Relaxed structures: P63/mmc MnTe(0001) on F-43m BeTe(111)B

4 cells of MnTe(0001) on 4 of BeTe(111)B, with [1-210] along [10-1]; the film is strained by −2.9% and −2.9% in the plane and +2.3% along its normal. The learned potential PET-MAD placed the film on the substrate, for up to three pairs of terminations. DFT then relaxed up to 6 Å on each side of the interface, with the rest of the substrate held and the rest of the film rigid, and the same atoms of each slab alone.

The interface (28 Be, 28 Mn and 56 Te atoms), relaxed in r2SCAN+rVV10:
112
Lattice="7.983 0 0 -3.9915 6.9135 0 0 0 60.48" pbc="T T F"
Te 0.004 0.136 6.633
Be 3.994 2.433 6.577
Te -1.877 3.388 6.632
Te 1.883 3.387 6.632
Be -2.108 5.694 6.577
Be 2.116 5.693 6.576
Te 0.005 6.91 6.692
Be -1.995 3.456 9.09
Be 2 3.457 9.09
Be -3.987 6.91 9.091
Be 0.004 6.913 9.19
Te 3.996 4.608 9.943
Te 1.993 1.155 9.951
Te 5.999 1.155 9.951
Te 0.003 4.599 9.951
Be 1.996 1.152 12.38
Be 5.987 1.152 12.38
Be 0 4.609 12.38
Be 3.991 4.609 12.38
Te 0 2.304 13.194
Te 3.991 2.304 13.194
Te -1.996 5.761 13.194
Te 1.996 5.761 13.194
Be 0 2.304 15.639
Be 3.991 2.304 15.639
Be -1.996 5.761 15.639
Be 1.996 5.761 15.639
Te 0 0 16.453
Te 3.991 0 16.453
Te -1.996 3.457 16.453
Te 1.996 3.457 16.453
Be 0 0 18.898
Be 3.991 0 18.898
Be -1.996 3.457 18.898
Be 1.996 3.457 18.898
Te 1.996 1.152 19.712
Te 5.987 1.152 19.712
Te 0 4.609 19.712
Te 3.991 4.609 19.712
Be 1.996 1.152 22.157
Be 5.987 1.152 22.157
Be 0 4.609 22.157
Be 3.991 4.609 22.157
Te 3.988 2.307 22.846
Te 0.002 2.299 23.016
Te -2.002 5.764 23.015
Te 2.001 5.762 23.017
Be 3.98 2.309 25.17
Be 0.002 2.178 25.505
Be -2.109 5.824 25.504
Be 2.101 5.821 25.506
Te 3.989 0.057 26.272
Te 2.029 3.436 26.318
Te 5.938 3.425 26.269
Te 7.977 -0.001 26.513
Be 3.993 2.303 27.356
Te -1.12 5.251 29.738
Te 4.168 2.21 29.812
Mn -1.562 3.085 31.272
Mn 0.53 6.735 31.256
Mn -2.866 6.248 31.514
Mn 2.735 3.014 31.864
Te 6.872 0.629 32.595
Te 0.731 4.169 33.209
Te 2.787 0.687 33.354
Te 4.774 4.133 33.356
Mn -1.176 2.943 34.879
Mn 2.696 3.031 34.947
Mn 0.832 6.428 34.885
Mn -3.249 6.466 34.907
Te 0.78 1.833 36.577
Te 4.772 1.833 36.577
Te -1.215 5.29 36.577
Te 2.776 5.29 36.577
Mn -1.215 2.986 38.257
Mn 2.776 2.986 38.257
Mn -3.211 6.442 38.257
Mn 0.78 6.442 38.257
Te 2.776 0.681 39.937
Te 6.768 0.681 39.937
Te 0.78 4.138 39.937
Te 4.772 4.138 39.937
Mn -1.215 2.986 41.617
Mn 2.776 2.986 41.617
Mn -3.211 6.442 41.617
Mn 0.78 6.442 41.617
Te 0.78 1.833 43.297
Te 4.772 1.833 43.297
Te -1.215 5.29 43.297
Te 2.776 5.29 43.297
Mn -1.215 2.986 44.977
Mn 2.776 2.986 44.977
Mn -3.211 6.442 44.977
Mn 0.78 6.442 44.977
Te 2.776 0.681 46.657
Te 6.768 0.681 46.657
Te 0.78 4.138 46.657
Te 4.772 4.138 46.657
Mn -1.129 2.937 48.36
Mn 0.866 6.393 48.36
Mn 2.685 3.039 48.465
Mn -3.302 6.496 48.465
Te 4.77 1.838 49.936
Te -1.218 5.295 49.936
Te 0.772 1.839 50.461
Te 2.768 5.296 50.461
Mn -1.414 3.105 51.701
Mn 0.582 6.562 51.701
Mn 3.148 2.776 52.125
Mn -2.839 6.232 52.125
Te 3.064 0.519 53.727
Te 5.06 3.976 53.727

The strained slab of P63/mmc MnTe(0001) alone (28 Mn and 28 Te atoms), relaxed in r2SCAN+rVV10:
56
Lattice="7.983 0 0 -3.9915 6.9135 0 0 0 38.4" pbc="T T F"
Te -2.123 5.815 7.228
Te 4.72 1.862 7.339
Mn -1.636 3.529 8.699
Mn 0.101 6.534 8.701
Mn 3.029 2.838 9.188
Mn -3.299 6.491 9.476
Te 0.758 4.149 10.091
Te 6.69 0.724 10.856
Te 2.745 0.699 10.988
Te 4.74 4.153 10.988
Mn -1.157 2.99 12.475
Mn 0.803 6.385 12.474
Mn 2.775 2.984 12.602
Mn -3.328 6.507 12.563
Te 0.769 1.837 14.239
Te 4.761 1.837 14.239
Te -1.227 5.294 14.239
Te 2.765 5.294 14.239
Mn -1.227 2.989 15.919
Mn 2.765 2.989 15.919
Mn -3.222 6.446 15.919
Mn 0.769 6.446 15.919
Te 2.765 0.685 17.599
Te 6.756 0.685 17.599
Te 0.769 4.142 17.599
Te 4.761 4.142 17.599
Mn -1.227 2.989 19.279
Mn 2.765 2.989 19.279
Mn -3.222 6.446 19.279
Mn 0.769 6.446 19.279
Te 0.769 1.837 20.959
Te 4.761 1.837 20.959
Te -1.227 5.294 20.959
Te 2.765 5.294 20.959
Mn -1.227 2.989 22.639
Mn 2.765 2.989 22.639
Mn -3.222 6.446 22.639
Mn 0.769 6.446 22.639
Te 2.765 0.685 24.319
Te 6.756 0.685 24.319
Te 0.769 4.142 24.319
Te 4.761 4.142 24.319
Mn -1.141 2.94 26.022
Mn 0.855 6.397 26.022
Mn 2.674 3.043 26.127
Mn -3.314 6.5 26.127
Te 4.758 1.842 27.599
Te -1.229 5.299 27.599
Te 0.761 1.843 28.123
Te 2.757 5.3 28.123
Mn -1.425 3.109 29.363
Mn 0.571 6.566 29.363
Mn 3.137 2.779 29.787
Mn -2.85 6.236 29.787
Te 3.053 0.523 31.389
Te 5.049 3.98 31.389

The interface (28 Be, 28 Mn and 56 Te atoms), relaxed in r2SCAN+rVV10:
112
Lattice="7.983 0 0 -3.9915 6.9135 0 0 0 64" pbc="T T F"
Te 5.963 3.17 6.635
Be 5.987 3.401 8.844
Be 1.998 3.535 9.682
Be 0.058 6.884 9.7
Be 3.943 6.885 9.698
Te 2.001 1.167 9.884
Te -0.06 4.577 9.943
Te 4.057 4.577 9.95
Te 5.992 1.202 10.012
Be 1.995 1.154 12.475
Be 5.987 1.15 12.486
Be -0.003 4.609 12.456
Be 3.993 4.609 12.458
Te 0 2.304 13.248
Te 3.991 2.304 13.248
Te -1.996 5.761 13.248
Te 1.996 5.761 13.248
Be 0 2.304 15.693
Be 3.991 2.304 15.693
Be -1.996 5.761 15.693
Be 1.996 5.761 15.693
Te 0 0 16.507
Te 3.991 0 16.507
Te -1.996 3.457 16.507
Te 1.996 3.457 16.507
Be 0 0 18.952
Be 3.991 0 18.952
Be -1.996 3.457 18.952
Be 1.996 3.457 18.952
Te 1.996 1.152 19.766
Te 5.987 1.152 19.766
Te 0 4.609 19.766
Te 3.991 4.609 19.766
Be 1.996 1.152 22.211
Be 5.987 1.152 22.211
Be 0 4.609 22.211
Be 3.991 4.609 22.211
Te 0 2.304 23.025
Te 3.991 2.304 23.025
Te -1.996 5.761 23.025
Te 1.996 5.761 23.025
Be -0.004 2.285 25.474
Be 3.988 2.305 25.469
Be -2.016 5.773 25.475
Be 2.011 5.773 25.474
Te 7.978 0.002 26.261
Te -1.986 3.468 26.296
Te 1.973 3.469 26.29
Te -0.005 6.898 26.298
Be 2.458 3.187 28.639
Be 5.504 3.19 28.648
Be 7.979 0 28.678
Be 3.978 0.551 28.651
Te 1.939 1.14 29.689
Te 6.024 1.13 29.689
Te 3.974 4.66 29.687
Te 4.034 2.277 33.077
Te -1.027 5.196 33.115
Mn -1.684 2.966 34.498
Mn 0.576 6.882 34.494
Mn -2.727 6.177 34.972
Mn 2.882 2.937 35.33
Te 6.972 0.576 35.853
Te 0.903 4.079 36.69
Te 2.963 0.579 36.793
Te 4.964 4.048 36.794
Mn -0.983 2.833 38.305
Mn 1.039 6.335 38.306
Mn 2.879 2.938 38.373
Mn -2.999 6.333 38.401
Te 0.987 1.726 40.025
Te 4.978 1.726 40.025
Te -1.009 5.183 40.025
Te 2.982 5.183 40.025
Mn -1.009 2.879 41.705
Mn 2.982 2.879 41.705
Mn -3.005 6.335 41.705
Mn 0.987 6.335 41.705
Te 2.982 0.574 43.385
Te 6.974 0.574 43.385
Te 0.987 4.031 43.385
Te 4.978 4.031 43.385
Mn -1.009 2.879 45.065
Mn 2.982 2.879 45.065
Mn -3.005 6.335 45.065
Mn 0.987 6.335 45.065
Te 0.987 1.726 46.745
Te 4.978 1.726 46.745
Te -1.009 5.183 46.745
Te 2.982 5.183 46.745
Mn -1.009 2.879 48.425
Mn 2.982 2.879 48.425
Mn -3.005 6.335 48.425
Mn 0.987 6.335 48.425
Te 2.982 0.574 50.105
Te 6.974 0.574 50.105
Te 0.987 4.031 50.105
Te 4.978 4.031 50.105
Mn -0.923 2.83 51.809
Mn 1.073 6.287 51.809
Mn 2.891 2.933 51.913
Mn -3.096 6.389 51.913
Te 4.976 1.732 53.385
Te -1.011 5.188 53.385
Te 0.978 1.732 53.909
Te 2.974 5.189 53.909
Mn -1.207 2.999 55.15
Mn 0.788 6.455 55.15
Mn 3.354 2.669 55.573
Mn -2.633 6.125 55.573
Te 3.271 0.412 57.176
Te 5.266 3.869 57.176
